Relaxed point defects in Hf4N4AsTe (P-1)

Each is one defect in a periodic cell, named by the atoms that it adds and removes. Nearby atoms may have rearranged, and its site needn't be the most stable one. Unless it was free, the lattice is the bulk crystal's, which may come from another functional.

N in place of one Te atom (As8Hf32N33Te7, charge -3), loosely relaxed in r2SCAN:
80
Lattice="-9.0459 -2.0034 -6.1987 -1.8122 10.0506 6.1925 9.0482 6.0401 -6.2115" pbc="T T T"
N 1.804 4.029 -9.562
N -1.768 4.049 -9.314
N -3.58 2.059 -8.952
N 0.031 6.053 -9.041
Hf 0.037 8.085 -8.453
Hf 0.105 4.064 -8.359
Hf -3.493 4.047 -8.026
Te 1.716 11.259 -6.256
Te -5.523 0.851 -6.227
N -2.61 3.991 -6.196
As 1.746 4.763 -6.216
As -5.764 4.953 -6.205
As 1.739 7.322 -6.205
Te 5.444 7.903 -6.219
Te -1.819 8.878 -6.209
As -1.886 12.814 -6.215
Hf -3.499 4.034 -4.366
Hf -3.53 0.021 -4.118
Hf 0.064 4.086 -4.053
Hf 3.719 12.04 -4.099
Hf -7.254 0.012 -4.012
Hf -7.199 4.086 -4.004
Hf -0.004 8.044 -3.957
Hf -3.641 8.05 -3.979
Hf -0.033 12.039 -3.994
Hf 3.662 4.052 -3.862
Hf 3.641 7.951 -3.911
Hf 7.25 7.989 -3.895
Hf -3.596 12.155 -3.884
N -3.585 2.025 -3.471
N -3.608 6.024 -3.473
N -7.244 2.021 -3.358
N 0.004 2.041 -3.43
N 3.655 10.028 -3.38
N -7.239 6.055 -3.283
N -0.015 6.054 -3.34
N 7.223 10.017 -3.325
N -3.612 10.096 -3.342
N -0.013 10.06 -3.291
N 3.61 6.016 -3.205
N -1.803 4.031 -3.072
N -5.399 -0.009 -2.983
N -9.083 4.037 -2.954
N -5.418 4 -2.959
N 1.835 12.079 -2.988
N 1.778 4.021 -2.902
N 1.797 8.062 -2.874
N 5.431 12.061 -2.893
N -5.375 8.04 -2.786
N -1.836 8.036 -2.826
N 5.444 8.017 -2.758
N -1.794 12.091 -2.809
Hf 1.856 14.092 -2.353
Hf -5.39 2.015 -2.343
Hf -1.795 2.056 -2.342
Hf -9.093 6.033 -2.283
Hf -1.892 5.98 -2.261
Hf 1.855 10.085 -2.271
Hf 5.464 14.1 -2.309
Hf 1.766 1.985 -2.25
Hf -5.304 5.957 -2.233
Hf 1.804 6.062 -2.194
Hf 5.408 10.024 -2.211
Hf -1.873 10.053 -2.164
Hf -5.333 10.083 -2.132
As -3.615 6.015 -0.059
As 0.039 1.267 -0.005
Te -0.035 5.028 -0.042
As 3.604 9.445 0.008
As -3.572 10.006 -0.026
Te 0.12 10.812 -0.002
Te 3.557 13.443 -0.013
Hf -1.874 5.973 2.135
Hf -1.863 10.069 2.109
Hf 1.875 10.06 2.289
N -5.391 8.039 2.747
N -1.839 8.033 2.743
N 1.838 12.066 2.95
N -0.018 10.049 3.292
N -3.61 10.069 3.282

Te in place of one Hf atom (As8Hf31N32Te9, charge -2), relaxed in r2SCAN:
80
Lattice="-9.0459 -2.0034 -6.1987 -1.8122 10.0506 6.1925 9.0482 6.0401 -6.2115" pbc="T T T"
N -1.802 4.023 -9.563
N 1.82 3.883 -9.453
N -3.608 2.018 -9.162
N -0.033 6.058 -9.09
N 3.83 6.048 -8.847
Hf -3.611 4.005 -8.454
Hf 0.091 4.041 -8.446
Hf 0.036 8.082 -8.425
Te -5.284 0.923 -6.259
Te -1.782 3.263 -6.219
As -5.399 4.768 -6.212
As 1.78 4.795 -6.196
As 1.836 7.328 -6.184
Te -1.789 8.654 -6.203
Te 1.791 11.292 -6.216
As -1.813 12.515 -6.236
Te -7.849 0.318 -4.665
Hf -3.659 4.04 -3.999
Hf 3.594 4.007 -4.012
Hf 0.028 4.057 -3.98
Hf -3.654 8.04 -4.011
Hf 0.048 8.038 -3.97
Hf 3.606 8.029 -4.006
Hf 7.232 8.031 -3.987
Hf -0.015 12.035 -3.951
Hf -3.571 12.071 -4.014
Hf 3.624 12.075 -4.006
Hf -3.658 0.014 -3.922
Hf -7.19 4.09 -3.943
N 3.636 6.014 -3.375
N -3.625 6.055 -3.365
N -3.613 10.048 -3.363
N 3.64 10.032 -3.351
N -0.002 2.033 -3.306
N -3.609 2.052 -3.333
N 0.02 6.048 -3.322
N -7.246 6.074 -3.274
N 0.018 10.009 -3.26
N 7.224 10.065 -3.325
N -7.224 2.142 -3.229
N 1.815 4.018 -2.865
N -9.087 4.06 -2.88
N -5.395 4.07 -2.858
N -1.806 4.063 -2.906
N -1.812 8.035 -2.919
N 1.85 8.036 -2.865
N 5.433 8.017 -2.881
N -5.431 8.065 -2.867
N -1.833 12.023 -2.867
N 1.86 12.023 -2.902
N 5.417 12.057 -2.867
Hf -1.84 2.046 -2.255
Hf 1.748 14.128 -2.25
Hf 5.406 14.079 -2.265
Hf -5.473 1.956 -2.186
Hf 1.796 1.995 -2.217
Hf -9.107 6.042 -2.227
Hf 1.863 6.044 -2.229
Hf -5.389 6.06 -2.198
Hf -1.842 6.066 -2.249
Hf -1.845 10.017 -2.219
Hf 5.406 10.026 -2.237
Hf -5.398 10.08 -2.247
Hf 1.855 10.064 -2.211
As -0.212 0.933 -0.103
Te -3.57 2.901 0.001
Te -0.003 5.776 -0.008
As -3.631 6.78 -0.028
As -3.581 9.32 -0.031
As 3.616 9.316 0.002
Te 0.006 10.887 0.01
Te 3.603 13.293 -0.03
Hf -1.856 6.027 2.228
Hf 1.818 10.042 2.23
Hf -1.866 10.058 2.208
N -5.428 8.024 2.809
N -1.841 8.057 2.83
N 1.795 12.053 2.89
N -3.632 10.067 3.337
N -0.022 10.052 3.323

Te in place of one Hf atom (As8Hf31N32Te9, charge -4), loosely relaxed in r2SCAN:
80
Lattice="-9.0459 -2.0034 -6.1987 -1.8122 10.0506 6.1925 9.0482 6.0401 -6.2115" pbc="T T T"
N 1.784 3.991 -9.552
N -1.814 4.038 -9.442
N 0.002 6.043 -9.058
N -3.607 2.01 -8.971
N 3.439 6.041 -8.962
Hf 0.053 4.059 -8.397
Hf 0.022 8.066 -8.419
Hf -3.682 4.031 -8.322
As -1.74 12.826 -6.251
As -5.424 3.823 -6.168
Te -1.79 4.671 -6.171
As 1.836 4.675 -6.151
Te -1.736 8.995 -6.188
Te 1.792 11.152 -6.243
As 1.789 7.23 -6.139
Te -3.032 0.527 -4.688
Hf -3.679 8.037 -4.076
Hf -7.228 -0.026 -3.953
Hf -7.167 3.99 -4.04
Hf -3.708 3.992 -4
Hf -0.011 12.049 -3.986
Hf 3.644 12.106 -3.987
Hf 3.605 4.035 -3.937
Hf 0.053 4.088 -3.946
Hf 0.07 8.007 -3.935
Hf 3.594 8.032 -3.931
Hf 7.231 8.023 -3.926
Hf -3.599 12.118 -3.918
N 0.009 2.05 -3.391
N -7.238 6.039 -3.429
N -3.669 6.025 -3.378
N -3.634 10.054 -3.378
N -7.265 2.015 -3.347
N 3.619 6.028 -3.294
N 0.016 10.02 -3.297
N 3.622 10.049 -3.318
N 7.23 10.027 -3.258
N 3.629 13.995 -3.292
N -3.65 2.072 -3.173
N 0.039 6.041 -3.212
N -1.82 8.001 -2.959
N -9.056 4.029 -2.917
N -5.468 4.016 -2.85
N -1.806 4.037 -2.909
N -5.433 8.026 -2.924
N 1.79 12.062 -2.922
N 1.849 3.999 -2.802
N 1.836 8.039 -2.75
N 5.399 8.035 -2.819
N -1.816 12.052 -2.837
N 5.435 12.063 -2.847
Hf 1.811 1.935 -2.295
Hf -5.441 6.018 -2.257
Hf -1.872 6.021 -2.254
Hf -9.062 6.05 -2.31
Hf -5.429 10.009 -2.261
Hf -1.819 9.994 -2.286
Hf 1.847 14.139 -2.287
Hf 5.406 14.131 -2.317
Hf -5.48 1.922 -2.179
Hf -1.766 2.043 -2.222
Hf 1.879 10.095 -2.178
Hf 5.358 10.062 -2.152
Hf 1.892 6.001 -2.101
As -3.388 9.043 -0.145
Te -7.339 9.452 -0.078
Te -0.063 10.996 -0.068
As -0.12 1.273 -0.031
Te -0.13 5.27 0.005
As -3.666 6.567 -0.037
As 3.625 9.97 -0.021
Te 3.663 14.3 0.003
Te -3.658 2.791 0.053
Hf 1.89 10.041 2.09
Hf -1.794 10.061 2.113
Hf -1.841 5.988 2.247
N -1.812 8.041 2.777
N 1.835 12.055 2.795
N 0.007 10.028 3.162
N -3.592 10.109 3.181

Te in place of one Hf atom (As8Hf31N32Te9, charge -6), relaxed in r2SCAN:
80
Lattice="-9.0459 -2.0034 -6.1987 -1.8122 10.0506 6.1925 9.0482 6.0401 -6.2115" pbc="T T T"
N 1.798 3.983 -9.524
N -1.734 4.059 -9.545
N -3.583 2.057 -9.224
N 3.558 6.021 -9.086
N 0.111 6.065 -9.053
Hf -3.621 4.05 -8.536
Hf 0.079 4.012 -8.35
Hf 0.079 8.144 -8.387
Te -5.301 1.171 -6.292
Te -1.898 3.587 -6.222
As 1.827 4.242 -6.202
As -5.383 4.8 -6.212
Te 5.424 7.115 -6.239
Te -1.84 7.729 -6.22
As 1.798 8.412 -6.215
As -1.809 12.038 -6.206
Te -7.26 0.009 -4.053
Hf 7.355 8.038 -4.064
Hf 3.55 8.051 -4.12
Hf -3.566 0.002 -3.983
Hf 3.553 3.986 -4.042
Hf 0.064 4.076 -4.047
Hf -3.665 8.027 -3.955
Hf 0.045 8.067 -4.006
Hf -0.073 12.039 -4.025
Hf -3.522 12.084 -4.047
Hf 3.672 12.105 -4.035
Hf -3.663 4.005 -3.941
Hf -7.198 4.131 -3.922
N -0.012 2.033 -3.414
N -7.222 2.059 -3.353
N 3.591 6.025 -3.409
N 0.01 6.057 -3.351
N -3.598 10.064 -3.376
N 3.619 10.061 -3.425
N -3.643 2.011 -3.273
N -3.651 6.031 -3.311
N -0.017 10.045 -3.332
N 7.274 10.032 -3.341
N 3.635 14.097 -3.276
N -7.232 6.068 -3.201
N 5.432 8.033 -3.035
N -1.816 4.046 -2.905
N 1.79 4.039 -2.879
N -1.831 8.031 -2.853
N 1.829 8.059 -2.902
N 5.428 12.035 -2.856
N 1.809 12.059 -2.94
N -5.431 4.038 -2.776
N -9.048 4.059 -2.844
N -5.403 8.082 -2.796
N -1.809 12.054 -2.815
Hf 1.852 6.066 -2.257
Hf 5.399 9.963 -2.302
Hf 1.838 10.081 -2.277
Hf -1.751 2.04 -2.227
Hf 1.709 2.036 -2.187
Hf -1.863 6.016 -2.207
Hf -9.145 6.073 -2.167
Hf -1.892 10.012 -2.177
Hf -5.382 10.144 -2.214
Hf 1.767 14.038 -2.191
Hf 5.476 14.053 -2.182
Hf -5.469 2.01 -2.145
Hf -5.363 6.054 -2.093
As -0.109 2.13 -0.099
As -3.615 5.712 0.02
Te 0.047 6.157 0.011
Te -7.254 6.975 0.035
As 3.588 9.356 -0.01
As -3.656 9.821 0.009
Te 0.075 10.389 0.007
Te 3.601 13.014 -0.019
Hf -1.883 5.982 2.206
Hf -1.9 10.041 2.166
Hf 1.814 10.053 2.32
N -1.84 8.023 2.831
N 1.788 12.065 2.934
N -0.056 10.061 3.345
N -3.61 10.047 3.352

Te in place of one As atom (As7Hf32N32Te9, charge +1), loosely relaxed in r2SCAN:
80
Lattice="-9.0459 -2.0034 -6.1987 -1.8122 10.0506 6.1925 9.0482 6.0401 -6.2115" pbc="T T T"
N 1.814 4.036 -9.567
N -1.804 4.049 -9.535
N -3.63 2.051 -9.155
N 0.011 6.05 -9.055
N 3.606 6.046 -9.045
Hf -3.643 4.044 -8.451
Hf 0.028 4.039 -8.43
Hf 0.034 8.066 -8.407
Te -5.381 0.79 -6.187
Te -1.813 3.181 -6.229
As -5.436 4.775 -6.227
As 1.796 4.773 -6.225
As 1.84 7.313 -6.202
Te -1.83 8.844 -6.201
Te 1.828 11.312 -6.226
As -1.824 12.834 -6.231
Hf -7.273 0.001 -3.982
Hf -7.22 4.04 -4.014
Hf -3.646 4.007 -4.015
Hf 0.043 4.047 -4.01
Hf 3.582 4.039 -4.029
Hf -3.646 8.047 -4.008
Hf 0.033 8.036 -4.002
Hf 3.592 8.054 -4.003
Hf 7.268 8.052 -3.982
Hf -3.589 12.109 -4.028
Hf -0.014 12.08 -4.03
Hf 3.631 12.08 -3.969
Hf -3.643 0.025 -3.885
N -7.25 6.043 -3.352
N -3.625 6.029 -3.387
N 0.014 6.042 -3.351
N 3.613 6.046 -3.38
N -3.623 10.078 -3.352
N -7.239 2.023 -3.328
N -3.625 2.021 -3.254
N 0.018 2.037 -3.295
N 7.246 10.043 -3.281
N 0.017 10.056 -3.35
N 3.612 10.067 -3.316
N 3.616 14.091 -3.327
N -9.039 4.03 -2.897
N -5.436 4.02 -2.907
N -1.805 4.033 -2.948
N 1.824 4.03 -2.881
N -1.808 8.035 -2.905
N 5.427 8.044 -2.898
N -5.431 8.053 -2.868
N 1.813 8.059 -2.865
N -1.796 12.078 -2.926
N 1.797 12.08 -2.904
N 5.43 12.061 -2.876
Hf -5.419 6.024 -2.263
Hf -1.818 6.022 -2.281
Hf -5.453 10.105 -2.305
Hf -1.785 10.057 -2.309
Hf -5.472 2.018 -2.191
Hf -1.779 2.049 -2.197
Hf 1.799 2.017 -2.197
Hf -9.064 6.03 -2.224
Hf 1.846 6.051 -2.227
Hf 5.402 10.032 -2.207
Hf 1.834 10.067 -2.217
Hf 1.779 14.081 -2.231
Hf 5.458 14.09 -2.223
As 0.024 1.29 0.011
Te -3.612 2.898 0.017
Te 0.003 5.249 -0.023
As -3.636 6.468 -0.019
Te -3.611 9.153 -0.003
As 3.619 9.322 -0.005
Te -0.054 10.815 -0.008
Te 3.617 13.27 -0.033
Hf -1.821 5.993 2.239
Hf 1.834 10.039 2.207
Hf -1.782 10.069 2.291
N -1.808 8.032 2.849
N 1.794 12.065 2.85
N -3.613 10.073 3.363
N 0.018 10.053 3.356

Te in place of one As atom (As7Hf32N32Te9, charge -1), loosely relaxed in r2SCAN:
80
Lattice="-9.0459 -2.0034 -6.1987 -1.8122 10.0506 6.1925 9.0482 6.0401 -6.2115" pbc="T T T"
N 1.829 4.047 -9.585
N -1.788 4.062 -9.501
N -3.616 2.085 -9.159
N 0.024 6.067 -9.086
Hf -3.651 4.07 -8.437
Hf 0.056 4.073 -8.438
Hf 0.007 8.083 -8.442
Te -5.378 0.881 -6.214
Te -1.814 3.872 -6.193
As -5.455 4.779 -6.189
As 1.856 4.806 -6.22
As 1.724 7.347 -6.196
Te 5.443 7.491 -6.201
Te -1.828 8.845 -6.205
Te 1.714 11.274 -6.239
As -1.855 12.858 -6.248
Hf 3.698 12.071 -4.073
Hf -7.257 0.021 -4.007
Hf -7.205 4.059 -3.975
Hf 3.582 4.061 -4.029
Hf 3.568 8.03 -4.006
Hf 7.268 8.033 -3.996
Hf -3.647 8.052 -3.968
Hf -3.585 12.141 -4.036
Hf -0.009 12.085 -4.027
Hf -3.609 0.046 -3.948
Hf -3.653 4.031 -3.934
Hf 0.022 4.099 -3.943
Hf 0.001 8.03 -3.947
N -3.62 10.1 -3.391
N 3.62 10.057 -3.385
N -7.236 2.032 -3.316
N -3.617 2.03 -3.274
N 0.017 2.058 -3.325
N -3.634 6.044 -3.328
N 3.591 6.049 -3.327
N -7.235 6.051 -3.311
N -0.01 6.063 -3.254
N 7.222 10.036 -3.339
N 0.005 10.068 -3.334
N 1.816 12.091 -2.965
N -5.433 0.005 -2.902
N -9.062 4.034 -2.936
N 1.828 4.046 -2.878
N 5.415 8.047 -2.913
N -1.806 12.105 -2.909
N 5.428 12.066 -2.899
N -5.432 4.015 -2.813
N -1.819 4.037 -2.844
N -5.418 8.071 -2.808
N -1.834 8.052 -2.836
N 1.799 8.07 -2.843
Hf -9.08 6.026 -2.266
Hf -5.423 10.139 -2.298
Hf -1.815 10.091 -2.284
Hf 1.844 10.1 -2.251
Hf 1.821 14.084 -2.281
Hf 5.457 14.096 -2.271
Hf -5.471 1.986 -2.192
Hf -1.769 2.025 -2.204
Hf 1.808 2.024 -2.22
Hf 1.833 6.065 -2.18
Hf 5.397 10.033 -2.246
Hf -5.368 6.031 -2.149
Hf -1.889 6.03 -2.15
Te 3.625 13.154 -0.062
As 0.074 1.309 -0.009
Te 0.052 5.164 0.008
As -3.63 5.963 -0.008
As 3.638 9.318 0.001
Te -3.627 9.772 -0.02
Te 0.025 10.826 -0.013
Hf -1.879 5.994 2.147
Hf 1.86 10.04 2.238
Hf -1.794 10.09 2.24
N -1.823 8.042 2.78
N -5.411 8.062 2.812
N 1.808 12.085 2.849
N -3.599 10.075 3.326
N 0.017 10.062 3.33

Te in place of one N atom (As8Hf32N31Te9, charge +1), loosely relaxed in r2SCAN:
80
Lattice="-9.0459 -2.0034 -6.1987 -1.8122 10.0506 6.1925 9.0482 6.0401 -6.2115" pbc="T T T"
N 1.851 4.07 -9.552
N -1.756 4.08 -9.478
N -3.55 2.07 -9.137
N 0.007 6.087 -9.11
Hf -0.004 8.091 -8.457
Hf -3.598 4.077 -8.421
Hf 0.052 4.102 -8.425
As -5.49 4.766 -6.26
As 1.916 4.901 -6.268
Te -5.408 0.911 -6.219
Te -1.78 3.44 -6.151
As 1.784 7.438 -6.206
Te -1.805 8.749 -6.213
As -1.811 12.811 -6.246
Te 5.415 6.449 -6.136
Hf -3.918 4.045 -4.189
Hf 0.302 4.111 -4.197
Hf 3.735 4.047 -4.069
Hf 3.611 7.983 -4.057
Hf 7.254 8.038 -4.078
Hf 3.643 12.12 -4.059
Hf -3.57 12.155 -4.068
Hf -7.237 0.056 -3.992
Hf -3.579 0.075 -4.002
Hf -7.287 4.076 -4.002
Hf -3.636 8.066 -4.014
Hf -0.013 12.112 -4.012
Hf 0.004 8.034 -3.949
N -3.503 5.909 -3.38
N 3.599 10.049 -3.423
N -3.58 10.086 -3.393
N 7.234 10.058 -3.354
N -7.222 2.065 -3.283
N -3.514 2.147 -3.277
N -0.147 5.893 -3.31
N 3.634 6.03 -3.284
N -7.246 6.1 -3.33
N 0.001 10.048 -3.335
N -0.151 2.248 -3.222
N 1.917 4.034 -2.997
N 5.433 8.053 -2.966
N 1.829 12.107 -2.957
N 5.427 12.078 -2.96
N -5.396 0.071 -2.935
N -5.493 4.044 -2.948
N -9.106 4.084 -2.941
N -5.368 8.044 -2.88
N 1.789 8.005 -2.877
N -1.8 12.114 -2.913
N -1.822 8.066 -2.793
Hf -9.102 6.099 -2.298
Hf 5.398 10.042 -2.29
Hf 1.854 10.096 -2.272
Hf 1.844 14.133 -2.254
Hf -5.412 2.033 -2.153
Hf 1.792 2.062 -2.224
Hf -5.388 6.032 -2.198
Hf 1.871 6.028 -2.213
Hf -5.355 10.113 -2.243
Hf -1.838 10.128 -2.222
Hf 5.448 14.078 -2.244
Hf -1.9 6.193 -2.106
Hf -1.816 1.859 -2.046
Te -3.349 3.909 -0.366
Te -7.265 5.354 -0.057
Te 3.636 12.792 -0.07
As 0.127 1.256 0.003
Te 0.072 5.216 -0.037
As -3.639 7.032 -0.038
As 3.611 9.331 -0.027
As -3.62 9.577 -0.007
Te -0.015 11.007 -0.003
Hf -1.868 6.028 2.121
Hf -1.86 10.122 2.178
Hf 1.858 10.101 2.2
N -5.408 8.104 2.841
N -1.845 8.101 2.759
N 1.86 12.085 2.911
N -3.602 10.073 3.348
N -0.04 10.139 3.258

Te in place of one N atom (As8Hf32N31Te9, charge +3), relaxed in r2SCAN:
80
Lattice="-9.0459 -2.0034 -6.1987 -1.8122 10.0506 6.1925 9.0482 6.0401 -6.2115" pbc="T T T"
N 1.835 4.083 -9.591
N -1.746 4.077 -9.449
N -3.541 2.068 -9.111
N 0.016 6.092 -9.089
Hf -3.593 4.077 -8.397
Hf 0.073 4.107 -8.406
Hf 0.003 8.095 -8.433
As -5.521 4.859 -6.256
As 1.934 4.895 -6.273
Te -5.399 1.031 -6.231
Te 5.422 6.47 -6.215
As 1.808 7.424 -6.211
Te -1.822 8.803 -6.215
As -1.807 12.813 -6.247
Te -1.787 3.323 -6.147
Hf -3.918 4.044 -4.202
Hf 0.305 4.117 -4.218
Hf -3.586 0.078 -4.06
Hf -7.268 0.07 -4.039
Hf -7.304 4.079 -4.016
Hf 3.703 4.052 -3.99
Hf 0.022 8.048 -4
Hf 3.599 8.012 -4.02
Hf 7.276 8.046 -4.029
Hf -3.63 8.069 -4.014
Hf -0.003 12.111 -4.021
Hf 3.637 12.118 -4.026
Hf -3.532 12.161 -4.009
N -3.575 10.08 -3.395
N 3.597 10.057 -3.376
N -7.251 2.072 -3.315
N -3.504 2.163 -3.278
N -0.119 2.234 -3.264
N -3.478 5.871 -3.338
N -0.13 5.914 -3.346
N 3.631 6.036 -3.257
N -7.257 6.101 -3.335
N 0.002 10.05 -3.346
N 7.24 10.066 -3.333
N -5.411 0.083 -3.013
N -5.503 4.045 -2.954
N 1.889 4.042 -2.966
N 5.44 8.048 -2.953
N -9.095 4.088 -2.921
N -5.363 8.038 -2.884
N 1.781 8.014 -2.883
N -1.772 12.112 -2.883
N 1.823 12.117 -2.925
N 5.426 12.088 -2.916
N -1.805 8.072 -2.829
Hf -9.095 6.104 -2.275
Hf 5.407 10.041 -2.269
Hf 1.836 10.091 -2.265
Hf 5.475 14.108 -2.298
Hf 1.816 14.168 -2.319
Hf -5.452 2.025 -2.211
Hf 1.781 2.062 -2.21
Hf -5.424 6.038 -2.225
Hf 1.85 6.041 -2.205
Hf -5.353 10.106 -2.237
Hf -1.813 10.122 -2.223
Hf -1.774 1.822 -2.118
Hf -1.853 6.243 -2.143
Te -3.544 3.391 -0.098
Te -0.002 5.161 -0.053
Te -7.228 5.339 -0.051
Te 3.638 13.26 -0.056
As 0.104 1.254 -0.007
As -3.66 6.858 -0.026
As -3.606 9.395 -0.037
As 3.628 9.394 -0.013
Te 0.017 11.013 -0.007
Hf -1.811 10.114 2.133
Hf -1.847 6.03 2.167
Hf 1.848 10.101 2.21
N -1.819 8.1 2.747
N -5.41 8.121 2.805
N 1.864 12.085 2.92
N -3.583 10.075 3.251
N -0.037 10.141 3.265

Te in place of one N atom (As8Hf32N31Te9, charge -1), relaxed in r2SCAN:
80
Lattice="-9.0459 -2.0034 -6.1987 -1.8122 10.0506 6.1925 9.0482 6.0401 -6.2115" pbc="T T T"
N 1.829 4.047 -9.538
N -1.79 4.052 -9.539
N -3.61 2.035 -9.2
N -0.016 6.064 -9.118
Hf -3.65 4.028 -8.489
Hf 0.026 4.058 -8.452
Hf 0.027 8.06 -8.458
Te 5.578 6.041 -6.578
Te -5.416 0.794 -6.244
Te -1.798 3.33 -6.232
As -5.419 4.645 -6.232
As 1.824 4.784 -6.233
As 1.842 7.327 -6.22
Te -1.758 8.738 -6.211
As -1.767 12.794 -6.238
Hf -3.607 0.015 -4.073
Hf 3.605 3.981 -4.068
Hf 3.591 8.045 -4.054
Hf 7.233 8.048 -4.063
Hf -3.591 12.116 -4.09
Hf -7.271 0 -4.027
Hf -7.178 4.028 -3.992
Hf -3.633 3.993 -3.993
Hf 0.005 4.017 -3.978
Hf -3.631 8.048 -4.02
Hf 0.033 8.047 -3.959
Hf 0.002 12.095 -3.991
Hf 3.673 12.109 -4.016
N -3.601 6.016 -3.382
N 3.598 6.012 -3.397
N -3.594 10.08 -3.372
N 3.616 10.076 -3.354
N -3.547 1.941 -3.305
N -0.072 1.948 -3.298
N -7.211 2.017 -3.308
N -7.201 6.039 -3.345
N -0.001 6.027 -3.34
N 0.027 10.067 -3.31
N 7.226 10.053 -3.307
N -5.438 -0.008 -3.038
N 5.415 8.029 -2.965
N -5.395 3.981 -2.881
N -1.804 4.008 -2.876
N 1.812 3.975 -2.921
N -9.063 4.053 -2.937
N -1.805 8.043 -2.882
N -5.394 8.053 -2.869
N 1.838 8.053 -2.86
N -1.819 12.083 -2.928
N 1.847 12.128 -2.943
N 5.429 12.07 -2.845
Hf 1.858 6.022 -2.252
Hf -9.077 6.053 -2.28
Hf -5.374 10.089 -2.257
Hf -5.395 1.927 -2.181
Hf 1.786 1.96 -2.25
Hf -5.373 6.03 -2.228
Hf -1.836 6.036 -2.226
Hf 5.389 10.02 -2.228
Hf -1.838 10.067 -2.246
Hf 1.863 10.097 -2.226
Hf 1.857 14.152 -2.216
Hf -1.828 2.026 -2.133
Hf 5.409 14.066 -2.145
As 0.053 1.244 -0.021
Te -3.625 3.458 0.017
Te 0.024 5.277 -0.013
Te -7.257 5.377 -0.032
As -3.606 6.86 -0.02
As 3.635 9.214 -0.019
As -3.598 9.435 -0.027
Te -0.013 10.885 -0.014
Te 3.599 12.624 -0.017
Hf -1.816 10.055 2.139
Hf -1.866 6.026 2.206
Hf 1.884 10.048 2.177
N -5.345 8.11 2.869
N -1.895 8.087 2.867
N 1.819 12.04 2.895
N 0.013 10.032 3.225

Te in place of one N atom (As8Hf32N31Te9, charge -3), loosely relaxed in r2SCAN:
80
Lattice="-9.0459 -2.0034 -6.1987 -1.8122 10.0506 6.1925 9.0482 6.0401 -6.2115" pbc="T T T"
N 1.828 4.048 -9.646
N -1.732 4.06 -9.592
N -3.567 2.056 -9.214
N 0.017 6.072 -9.14
Hf -3.572 4.055 -8.514
Hf 0.049 4.078 -8.491
Hf 0.018 8.079 -8.504
Te -5.299 0.861 -6.222
Te -1.758 3.428 -6.236
As -5.355 4.687 -6.241
As 1.852 4.875 -6.243
Te 5.453 6.505 -6.217
As 1.788 7.436 -6.235
Te -1.824 8.031 -6.23
Te 1.79 11.25 -6.229
As -1.809 12.164 -6.245
Hf 7.306 8.058 -4.159
Hf -7.275 0.067 -4.07
Hf 3.648 4.012 -4.053
Hf 3.608 7.981 -4.09
Hf -3.524 12.094 -4.132
Hf -0.055 12.058 -4.057
Hf -3.538 0.05 -3.954
Hf -3.728 4.029 -4.049
Hf -7.239 4.115 -3.986
Hf 0.108 4.089 -4.045
Hf -3.654 8.018 -3.982
Hf 3.659 12.119 -4.044
Hf 0.004 7.999 -3.942
N -7.217 2.068 -3.36
N 3.606 10.047 -3.42
N -3.581 10.06 -3.41
N 7.25 10.057 -3.387
N -3.545 2.086 -3.261
N -0.066 2.115 -3.308
N -3.59 5.973 -3.335
N 3.622 6.022 -3.327
N -0.008 10.018 -3.329
N -0.048 5.981 -3.249
N -7.228 6.076 -3.233
N -5.42 0.036 -2.969
N 5.447 8.035 -3.041
N 1.812 12.09 -2.983
N -5.45 4.022 -2.919
N 1.846 4.046 -2.923
N -9.089 4.053 -2.931
N 1.837 8.032 -2.914
N -1.808 12.079 -2.909
N 5.427 12.054 -2.915
N -1.842 8.025 -2.846
N -5.407 8.057 -2.838
Hf 5.402 10 -2.324
Hf -5.37 10.117 -2.268
Hf 1.852 10.082 -2.273
Hf 1.804 14.111 -2.294
Hf -5.41 1.989 -2.199
Hf 1.735 2.064 -2.187
Hf -9.149 6.046 -2.201
Hf -5.375 6.02 -2.153
Hf 1.871 6.057 -2.205
Hf -1.843 10.063 -2.237
Hf 5.481 14.079 -2.164
Hf -1.768 2.017 -2.077
Hf -1.882 6.06 -2.149
Te -3.306 4.031 -0.262
Te 3.536 12.796 -0.069
As 0.083 2.135 -0.029
Te 0.022 6.824 -0.005
As -3.685 7.052 -0.02
As 3.556 9.258 -0.021
As -3.584 9.594 0.003
Te -0.018 11.05 0.006
Hf -1.879 6.043 2.14
Hf -1.85 10.1 2.226
Hf 1.819 10.061 2.261
N -1.857 8.067 2.839
N -5.407 8.084 2.878
N 1.824 12.078 2.92
N -0.031 10.082 3.35
N -3.577 10.091 3.396
